Relaxed surfaces of Pd5B2 (C2/c)

Miller indices refer to the conventional cell with roughly a = 12.8 Å, b = 5.0 Å, c = 5.5 Å, beta = 97.0°. A slab's termination, or an adsorbate's site, needn't be the most stable one. Unless it was free, the lattice is the bulk crystal's, which may come from another functional.

A (100) slab (16 B and 40 Pd atoms), relaxed in RPBE:
56
Lattice="5.5685 0 0 0 10.038 0 0 0 27.2661" pbc="T T F"
Pd 1.346 7.147 7.16
Pd 4.13 7.91 7.16
Pd 4.977 0.391 8.413
Pd 2.193 4.628 8.413
Pd 4.941 5.557 8.444
Pd 2.157 9.5 8.444
B 2.979 6.656 8.484
B 0.194 8.401 8.484
B 3.124 1.24 8.864
B 0.34 3.779 8.864
Pd 1.362 2.109 9.602
Pd 4.146 2.91 9.602
Pd 1.422 7.142 9.906
Pd 4.206 7.915 9.906
Pd 3.351 0.45 10.905
Pd 0.566 4.569 10.905
Pd 3.378 5.354 10.906
Pd 0.594 9.703 10.906
B 1.744 6.039 12.115
B 4.528 9.018 12.115
B 1.721 0.997 12.216
B 4.505 4.022 12.216
Pd 5.379 2.069 12.337
Pd 2.594 2.95 12.337
Pd 5.394 7.068 12.375
Pd 2.61 7.989 12.375
Pd 3.379 0.341 13.633
Pd 0.595 4.678 13.633
Pd 3.379 5.362 13.633
Pd 0.595 9.695 13.633
Pd 1.38 2.069 14.929
Pd 4.164 2.95 14.929
Pd 1.364 7.068 14.891
Pd 4.149 7.989 14.891
B 5.038 0.997 15.05
B 2.253 4.022 15.05
B 5.015 6.039 15.151
B 2.23 9.018 15.151
Pd 3.407 0.45 16.361
Pd 0.623 4.569 16.361
Pd 3.38 5.354 16.36
Pd 0.596 9.703 16.36
Pd 5.336 7.142 17.36
Pd 2.552 7.915 17.36
Pd 5.396 2.109 17.664
Pd 2.612 2.91 17.664
B 3.634 1.24 18.402
B 0.85 3.779 18.402
Pd 1.817 5.557 18.822
B 3.78 6.656 18.782
B 0.995 8.401 18.782
Pd 4.602 9.5 18.822
Pd 1.781 0.391 18.853
Pd 4.565 4.628 18.853
Pd 5.412 7.147 20.106
Pd 2.628 7.91 20.106

A (100) slab with H added as an adsorbate (32 B, 1 H and 80 Pd atoms), relaxed in RPBE with the first 60 atoms held:
113
Lattice="-11.137 0 0 -5.5685 -10.038 0 0 0 27.2661" pbc="T T F"
Pd -9.791 -2.891 5.91
Pd -4.223 -2.891 5.91
Pd -7.007 -2.128 5.91
Pd -1.438 -2.128 5.91
Pd -11.728 -9.647 7.163
Pd -6.16 -9.647 7.163
Pd -8.944 -5.41 7.163
Pd -3.376 -5.41 7.163
Pd -11.765 -4.481 7.194
Pd -6.196 -4.481 7.194
B -8.158 -3.382 7.234
B -2.59 -3.382 7.234
B -10.943 -1.637 7.234
B -5.374 -1.637 7.234
Pd -8.98 -0.538 7.194
Pd -3.412 -0.538 7.194
B -13.581 -8.798 7.614
B -8.013 -8.798 7.614
B -10.797 -6.259 7.614
B -5.229 -6.259 7.614
Pd -15.343 -7.929 8.352
Pd -9.775 -7.929 8.352
Pd -12.559 -7.128 8.352
Pd -6.991 -7.128 8.352
Pd -9.715 -2.896 8.656
Pd -4.147 -2.896 8.656
Pd -6.931 -2.123 8.656
Pd -1.362 -2.123 8.656
Pd -13.355 -9.588 9.655
Pd -7.786 -9.588 9.655
Pd -10.571 -5.469 9.655
Pd -5.002 -5.469 9.655
Pd -13.327 -4.684 9.656
Pd -7.759 -4.684 9.656
Pd -10.543 -0.335 9.656
Pd -4.975 -0.335 9.656
B -9.393 -3.999 10.865
B -3.825 -3.999 10.865
B -6.609 -1.02 10.865
B -1.041 -1.02 10.865
B -14.985 -9.041 10.966
B -9.416 -9.041 10.966
B -12.201 -6.016 10.966
B -6.632 -6.016 10.966
Pd -11.327 -7.969 11.087
Pd -5.758 -7.969 11.087
Pd -14.111 -7.088 11.087
Pd -8.543 -7.088 11.087
Pd -11.312 -2.97 11.125
Pd -5.743 -2.97 11.125
Pd -8.527 -2.049 11.125
Pd -2.959 -2.049 11.125
Pd -13.326 -9.697 12.383
Pd -7.758 -9.697 12.383
Pd -10.542 -5.36 12.383
Pd -4.974 -5.36 12.383
Pd -13.326 -4.676 12.383
Pd -7.758 -4.676 12.383
Pd -10.542 -0.343 12.383
Pd -4.974 -0.343 12.383
Pd -9.766 -2.971 13.636
Pd -4.2 -2.969 13.63
Pd -6.983 -2.049 13.635
Pd -1.413 -2.048 13.627
Pd -15.318 -7.961 13.664
Pd -9.747 -7.97 13.678
Pd -12.532 -7.082 13.677
Pd -6.962 -7.084 13.672
B -11.664 -9.034 13.799
B -6.096 -9.035 13.802
B -14.446 -6.015 13.819
B -8.878 -6.018 13.796
B -11.688 -3.996 13.899
B -6.122 -4 13.879
B -8.903 -1.024 13.897
B -3.334 -1.026 13.891
Pd -13.296 -9.585 15.105
Pd -7.724 -9.595 15.107
Pd -10.502 -5.465 15.106
Pd -4.929 -5.437 15.119
Pd -13.324 -4.671 15.123
Pd -7.746 -4.682 15.107
Pd -10.537 -0.329 15.104
Pd -4.968 -0.336 15.107
Pd -11.356 -2.891 16.094
Pd -5.803 -2.879 16.108
Pd -8.582 -2.118 16.101
Pd -3.013 -2.125 16.091
Pd -11.302 -7.927 16.391
Pd -5.738 -7.927 16.384
Pd -14.089 -7.119 16.394
Pd -8.51 -7.128 16.398
B -13.071 -8.781 17.138
B -7.489 -8.797 17.146
B -10.267 -6.268 17.14
B -4.721 -6.273 17.137
B -12.919 -3.405 17.478
B -7.351 -3.385 17.523
B -10.14 -1.622 17.527
B -4.575 -1.596 17.494
Pd -14.928 -9.636 17.59
Pd -9.349 -9.631 17.6
Pd -12.114 -5.427 17.603
Pd -6.569 -5.41 17.599
Pd -9.311 -4.48 17.56
Pd -6.541 -0.526 17.56
Pd -0.982 -0.546 17.567
Pd -3.726 -4.55 17.675
Pd -11.291 -2.888 18.83
Pd -2.944 -2.16 18.844
Pd -8.49 -2.133 18.841
Pd -5.687 -2.863 18.861
H -3.991 -3.541 19.348

A (100) slab with H added as an adsorbate (32 B, 1 H and 80 Pd atoms), relaxed in RPBE with the first 60 atoms held:
113
Lattice="-11.137 0 0 -5.5685 -10.038 0 0 0 27.2661" pbc="T T F"
Pd -9.791 -2.891 5.91
Pd -4.223 -2.891 5.91
Pd -7.007 -2.128 5.91
Pd -1.438 -2.128 5.91
Pd -11.728 -9.647 7.163
Pd -6.16 -9.647 7.163
Pd -8.944 -5.41 7.163
Pd -3.376 -5.41 7.163
Pd -11.765 -4.481 7.194
Pd -6.196 -4.481 7.194
B -8.158 -3.382 7.234
B -2.59 -3.382 7.234
B -10.943 -1.637 7.234
B -5.374 -1.637 7.234
Pd -8.98 -0.538 7.194
Pd -3.412 -0.538 7.194
B -13.581 -8.798 7.614
B -8.013 -8.798 7.614
B -10.797 -6.259 7.614
B -5.229 -6.259 7.614
Pd -15.343 -7.929 8.352
Pd -9.775 -7.929 8.352
Pd -12.559 -7.128 8.352
Pd -6.991 -7.128 8.352
Pd -9.715 -2.896 8.656
Pd -4.147 -2.896 8.656
Pd -6.931 -2.123 8.656
Pd -1.362 -2.123 8.656
Pd -13.355 -9.588 9.655
Pd -7.786 -9.588 9.655
Pd -10.571 -5.469 9.655
Pd -5.002 -5.469 9.655
Pd -13.327 -4.684 9.656
Pd -7.759 -4.684 9.656
Pd -10.543 -0.335 9.656
Pd -4.975 -0.335 9.656
B -9.393 -3.999 10.865
B -3.825 -3.999 10.865
B -6.609 -1.02 10.865
B -1.041 -1.02 10.865
B -14.985 -9.041 10.966
B -9.416 -9.041 10.966
B -12.201 -6.016 10.966
B -6.632 -6.016 10.966
Pd -11.327 -7.969 11.087
Pd -5.758 -7.969 11.087
Pd -14.111 -7.088 11.087
Pd -8.543 -7.088 11.087
Pd -11.312 -2.97 11.125
Pd -5.743 -2.97 11.125
Pd -8.527 -2.049 11.125
Pd -2.959 -2.049 11.125
Pd -13.326 -9.697 12.383
Pd -7.758 -9.697 12.383
Pd -10.542 -5.36 12.383
Pd -4.974 -5.36 12.383
Pd -13.326 -4.676 12.383
Pd -7.758 -4.676 12.383
Pd -10.542 -0.343 12.383
Pd -4.974 -0.343 12.383
Pd -9.769 -2.973 13.639
Pd -4.197 -2.976 13.638
Pd -6.982 -2.057 13.633
Pd -1.415 -2.047 13.64
Pd -15.321 -7.966 13.681
Pd -9.746 -7.964 13.675
Pd -12.534 -7.086 13.664
Pd -6.963 -7.088 13.666
B -11.661 -9.033 13.796
B -6.099 -9.044 13.798
B -14.454 -6.013 13.814
B -8.878 -6.015 13.799
B -11.694 -3.996 13.887
B -6.108 -4.002 13.916
B -8.902 -1.025 13.887
B -3.337 -1.033 13.905
Pd -13.287 -9.601 15.1
Pd -7.733 -9.594 15.106
Pd -10.512 -5.459 15.104
Pd -4.939 -5.463 15.136
Pd -13.325 -4.675 15.113
Pd -7.744 -4.686 15.114
Pd -10.535 -0.338 15.103
Pd -4.966 -0.331 15.108
Pd -11.366 -2.889 16.108
Pd -5.801 -2.882 16.104
Pd -8.578 -2.122 16.101
Pd -3.022 -2.124 16.111
Pd -11.3 -7.917 16.382
Pd -5.744 -7.923 16.358
Pd -14.083 -7.128 16.351
Pd -8.511 -7.118 16.387
B -13.067 -8.773 17.129
B -7.491 -8.783 17.131
B -10.267 -6.259 17.139
B -4.696 -6.303 17.188
B -12.939 -3.388 17.517
B -7.35 -3.356 17.531
B -10.143 -1.622 17.516
B -4.566 -1.591 17.515
Pd -14.921 -9.622 17.583
Pd -9.351 -9.613 17.601
Pd -12.114 -5.422 17.598
Pd -9.312 -4.475 17.566
Pd -3.687 -4.48 17.631
Pd -6.534 -0.51 17.566
Pd -0.961 -0.519 17.564
Pd -6.594 -5.374 17.657
H -4.898 -5.853 18.442
Pd -11.299 -2.881 18.839
Pd -5.713 -2.839 18.847
Pd -8.513 -2.105 18.844
Pd -2.933 -2.089 18.851

A (100) slab with S added as an adsorbate (32 B, 80 Pd and 1 S atoms), relaxed in RPBE with the first 60 atoms held:
113
Lattice="-11.137 0 0 -5.5685 -10.038 0 0 0 27.2661" pbc="T T F"
Pd -9.791 -2.891 5.91
Pd -4.223 -2.891 5.91
Pd -7.007 -2.128 5.91
Pd -1.438 -2.128 5.91
Pd -11.728 -9.647 7.163
Pd -6.16 -9.647 7.163
Pd -8.944 -5.41 7.163
Pd -3.376 -5.41 7.163
Pd -11.765 -4.481 7.194
Pd -6.196 -4.481 7.194
B -8.158 -3.382 7.234
B -2.59 -3.382 7.234
B -10.943 -1.637 7.234
B -5.374 -1.637 7.234
Pd -8.98 -0.538 7.194
Pd -3.412 -0.538 7.194
B -13.581 -8.798 7.614
B -8.013 -8.798 7.614
B -10.797 -6.259 7.614
B -5.229 -6.259 7.614
Pd -15.343 -7.929 8.352
Pd -9.775 -7.929 8.352
Pd -12.559 -7.128 8.352
Pd -6.991 -7.128 8.352
Pd -9.715 -2.896 8.656
Pd -4.147 -2.896 8.656
Pd -6.931 -2.123 8.656
Pd -1.362 -2.123 8.656
Pd -13.355 -9.588 9.655
Pd -7.786 -9.588 9.655
Pd -10.571 -5.469 9.655
Pd -5.002 -5.469 9.655
Pd -13.327 -4.684 9.656
Pd -7.759 -4.684 9.656
Pd -10.543 -0.335 9.656
Pd -4.975 -0.335 9.656
B -9.393 -3.999 10.865
B -3.825 -3.999 10.865
B -6.609 -1.02 10.865
B -1.041 -1.02 10.865
B -14.985 -9.041 10.966
B -9.416 -9.041 10.966
B -12.201 -6.016 10.966
B -6.632 -6.016 10.966
Pd -11.327 -7.969 11.087
Pd -5.758 -7.969 11.087
Pd -14.111 -7.088 11.087
Pd -8.543 -7.088 11.087
Pd -11.312 -2.97 11.125
Pd -5.743 -2.97 11.125
Pd -8.527 -2.049 11.125
Pd -2.959 -2.049 11.125
Pd -13.326 -9.697 12.383
Pd -7.758 -9.697 12.383
Pd -10.542 -5.36 12.383
Pd -4.974 -5.36 12.383
Pd -13.326 -4.676 12.383
Pd -7.758 -4.676 12.383
Pd -10.542 -0.343 12.383
Pd -4.974 -0.343 12.383
Pd -9.775 -2.97 13.634
Pd -4.196 -2.97 13.634
Pd -6.984 -2.065 13.625
Pd -1.416 -2.042 13.635
Pd -15.324 -7.955 13.665
Pd -9.752 -7.957 13.664
Pd -12.545 -7.08 13.675
Pd -6.967 -7.08 13.674
B -11.661 -9.023 13.785
B -6.098 -9.034 13.784
B -8.88 -6.008 13.804
B -3.334 -6.002 13.85
B -11.699 -3.996 13.875
B -6.095 -4.015 13.944
B -8.901 -1.026 13.892
B -3.341 -1.024 13.91
Pd -13.282 -9.603 15.096
Pd -7.728 -9.582 15.099
Pd -10.521 -5.449 15.1
Pd -13.337 -4.665 15.11
Pd -7.757 -4.674 15.117
Pd -10.532 -0.312 15.1
Pd -4.972 -0.317 15.105
Pd -4.95 -5.451 15.165
Pd -11.371 -2.866 16.103
Pd -5.798 -2.883 16.101
Pd -8.581 -2.11 16.094
Pd -3.026 -2.105 16.109
Pd -11.309 -7.909 16.387
Pd -5.752 -7.886 16.369
Pd -14.091 -7.139 16.352
Pd -8.524 -7.11 16.37
B -13.063 -8.786 17.122
B -7.493 -8.771 17.117
B -10.275 -6.249 17.138
B -4.604 -6.491 17.493
B -7.368 -3.351 17.514
B -12.931 -3.328 17.528
B -10.14 -1.601 17.51
B -4.566 -1.593 17.54
Pd -14.923 -9.605 17.583
Pd -9.35 -9.6 17.597
Pd -12.112 -5.401 17.59
Pd -9.347 -4.45 17.552
Pd -3.64 -4.425 17.626
Pd -6.521 -0.527 17.573
Pd -0.96 -0.504 17.562
Pd -6.66 -5.34 17.668
Pd -11.299 -2.855 18.844
Pd -5.709 -2.891 18.837
Pd -8.512 -2.095 18.836
Pd -2.936 -2.036 18.87
S -4.846 -5.9 19.187

A (100) slab with S added as an adsorbate (32 B, 80 Pd and 1 S atoms), relaxed in RPBE with the first 60 atoms held:
113
Lattice="-11.137 0 0 -5.5685 -10.038 0 0 0 27.2661" pbc="T T F"
Pd -9.791 -2.891 5.91
Pd -4.223 -2.891 5.91
Pd -7.007 -2.128 5.91
Pd -1.438 -2.128 5.91
Pd -11.728 -9.647 7.163
Pd -6.16 -9.647 7.163
Pd -8.944 -5.41 7.163
Pd -3.376 -5.41 7.163
Pd -11.765 -4.481 7.194
Pd -6.196 -4.481 7.194
B -8.158 -3.382 7.234
B -2.59 -3.382 7.234
B -10.943 -1.637 7.234
B -5.374 -1.637 7.234
Pd -8.98 -0.538 7.194
Pd -3.412 -0.538 7.194
B -13.581 -8.798 7.614
B -8.013 -8.798 7.614
B -10.797 -6.259 7.614
B -5.229 -6.259 7.614
Pd -15.343 -7.929 8.352
Pd -9.775 -7.929 8.352
Pd -12.559 -7.128 8.352
Pd -6.991 -7.128 8.352
Pd -9.715 -2.896 8.656
Pd -4.147 -2.896 8.656
Pd -6.931 -2.123 8.656
Pd -1.362 -2.123 8.656
Pd -13.355 -9.588 9.655
Pd -7.786 -9.588 9.655
Pd -10.571 -5.469 9.655
Pd -5.002 -5.469 9.655
Pd -13.327 -4.684 9.656
Pd -7.759 -4.684 9.656
Pd -10.543 -0.335 9.656
Pd -4.975 -0.335 9.656
B -9.393 -3.999 10.865
B -3.825 -3.999 10.865
B -6.609 -1.02 10.865
B -1.041 -1.02 10.865
B -14.985 -9.041 10.966
B -9.416 -9.041 10.966
B -12.201 -6.016 10.966
B -6.632 -6.016 10.966
Pd -11.327 -7.969 11.087
Pd -5.758 -7.969 11.087
Pd -14.111 -7.088 11.087
Pd -8.543 -7.088 11.087
Pd -11.312 -2.97 11.125
Pd -5.743 -2.97 11.125
Pd -8.527 -2.049 11.125
Pd -2.959 -2.049 11.125
Pd -13.326 -9.697 12.383
Pd -7.758 -9.697 12.383
Pd -10.542 -5.36 12.383
Pd -4.974 -5.36 12.383
Pd -13.326 -4.676 12.383
Pd -7.758 -4.676 12.383
Pd -10.542 -0.343 12.383
Pd -4.974 -0.343 12.383
Pd -9.769 -2.966 13.624
Pd -4.199 -2.966 13.626
Pd -6.98 -2.042 13.628
Pd -1.413 -2.045 13.632
Pd -15.316 -7.974 13.668
Pd -9.751 -7.966 13.653
Pd -12.528 -7.082 13.678
Pd -6.967 -7.097 13.654
B -11.663 -9.035 13.792
B -6.094 -9.044 13.83
B -14.446 -6.025 13.809
B -8.881 -6.019 13.818
B -11.694 -3.991 13.859
B -6.119 -3.988 13.882
B -8.907 -1.018 13.906
B -3.334 -1.02 13.9
Pd -13.286 -9.579 15.104
Pd -7.717 -9.617 15.124
Pd -4.942 -5.452 15.099
Pd -10.507 -5.425 15.109
Pd -13.312 -4.67 15.104
Pd -7.744 -4.685 15.101
Pd -10.539 -0.34 15.144
Pd -4.958 -0.323 15.111
Pd -11.38 -2.851 16.109
Pd -5.8 -2.884 16.098
Pd -8.559 -2.122 16.069
Pd -3.021 -2.135 16.105
Pd -5.736 -7.914 16.347
Pd -11.282 -7.922 16.392
Pd -14.09 -7.11 16.386
Pd -8.539 -7.121 16.35
B -13.034 -8.763 17.133
B -7.515 -8.757 17.109
B -4.731 -6.268 17.133
B -10.273 -6.243 17.137
B -10.143 -1.598 17.418
B -12.95 -3.438 17.466
B -7.37 -3.389 17.52
B -4.581 -1.627 17.512
Pd -14.872 -9.611 17.597
Pd -9.341 -9.646 17.636
Pd -12.133 -5.418 17.601
Pd -6.594 -5.421 17.585
Pd -3.771 -4.48 17.552
Pd -9.357 -4.448 17.558
Pd -6.53 -0.526 17.559
Pd -0.873 -0.237 17.922
Pd -5.749 -2.88 18.839
Pd -11.331 -2.805 18.839
Pd -2.944 -2.151 18.849
Pd -8.545 -2.109 18.806
S -1.263 -1.138 20.119

A (100) slab (32 B and 80 Pd atoms), relaxed in RPBE with the first 60 atoms held:
112
Lattice="-11.137 0 0 -5.5685 -10.038 0 0 0 27.2661" pbc="T T F"
Pd -9.791 -2.891 5.91
Pd -4.223 -2.891 5.91
Pd -7.007 -2.128 5.91
Pd -1.438 -2.128 5.91
Pd -11.728 -9.647 7.163
Pd -6.16 -9.647 7.163
Pd -8.944 -5.41 7.163
Pd -3.376 -5.41 7.163
Pd -11.765 -4.481 7.194
Pd -6.196 -4.481 7.194
B -8.158 -3.382 7.234
B -2.59 -3.382 7.234
B -10.943 -1.637 7.234
B -5.374 -1.637 7.234
Pd -8.98 -0.538 7.194
Pd -3.412 -0.538 7.194
B -13.581 -8.798 7.614
B -8.013 -8.798 7.614
B -10.797 -6.259 7.614
B -5.229 -6.259 7.614
Pd -15.343 -7.929 8.352
Pd -9.775 -7.929 8.352
Pd -12.559 -7.128 8.352
Pd -6.991 -7.128 8.352
Pd -9.715 -2.896 8.656
Pd -4.147 -2.896 8.656
Pd -6.931 -2.123 8.656
Pd -1.362 -2.123 8.656
Pd -13.355 -9.588 9.655
Pd -7.786 -9.588 9.655
Pd -10.571 -5.469 9.655
Pd -5.002 -5.469 9.655
Pd -13.327 -4.684 9.656
Pd -7.759 -4.684 9.656
Pd -10.543 -0.335 9.656
Pd -4.975 -0.335 9.656
B -9.393 -3.999 10.865
B -3.825 -3.999 10.865
B -6.609 -1.02 10.865
B -1.041 -1.02 10.865
B -14.985 -9.041 10.966
B -9.416 -9.041 10.966
B -12.201 -6.016 10.966
B -6.632 -6.016 10.966
Pd -11.327 -7.969 11.087
Pd -5.758 -7.969 11.087
Pd -14.111 -7.088 11.087
Pd -8.543 -7.088 11.087
Pd -11.312 -2.97 11.125
Pd -5.743 -2.97 11.125
Pd -8.527 -2.049 11.125
Pd -2.959 -2.049 11.125
Pd -13.326 -9.697 12.383
Pd -7.758 -9.697 12.383
Pd -10.542 -5.36 12.383
Pd -4.974 -5.36 12.383
Pd -13.326 -4.676 12.383
Pd -7.758 -4.676 12.383
Pd -10.542 -0.343 12.383
Pd -4.974 -0.343 12.383
Pd -9.768 -2.971 13.641
Pd -4.2 -2.971 13.641
Pd -6.984 -2.048 13.641
Pd -1.415 -2.048 13.641
Pd -15.321 -7.969 13.677
Pd -9.752 -7.969 13.677
Pd -12.536 -7.087 13.677
Pd -6.968 -7.087 13.677
B -11.666 -9.038 13.798
B -6.097 -9.038 13.8
B -14.449 -6.018 13.804
B -8.881 -6.018 13.804
B -11.69 -3.997 13.894
B -6.122 -3.997 13.892
B -8.905 -1.022 13.902
B -3.336 -1.023 13.903
Pd -13.297 -9.585 15.109
Pd -7.729 -9.586 15.109
Pd -10.513 -5.468 15.11
Pd -4.944 -5.467 15.109
Pd -13.323 -4.68 15.109
Pd -7.755 -4.68 15.109
Pd -10.541 -0.335 15.109
Pd -4.973 -0.335 15.109
Pd -11.365 -2.895 16.111
Pd -5.798 -2.895 16.11
Pd -8.582 -2.121 16.108
Pd -3.013 -2.121 16.108
Pd -11.304 -7.928 16.41
Pd -5.735 -7.929 16.408
Pd -14.089 -7.125 16.407
Pd -8.52 -7.126 16.408
B -13.068 -8.794 17.147
B -7.498 -8.794 17.147
B -10.283 -6.26 17.149
B -4.715 -6.258 17.146
B -12.922 -3.385 17.529
B -7.354 -3.387 17.528
B -10.139 -1.631 17.525
B -4.572 -1.63 17.525
Pd -14.922 -9.642 17.601
Pd -9.353 -9.643 17.601
Pd -12.138 -5.412 17.6
Pd -6.57 -5.414 17.601
Pd -9.318 -4.482 17.572
Pd -3.75 -4.482 17.571
Pd -6.534 -0.534 17.571
Pd -0.966 -0.534 17.572
Pd -11.291 -2.888 18.852
Pd -5.723 -2.888 18.852
Pd -8.507 -2.129 18.85
Pd -2.939 -2.129 18.851
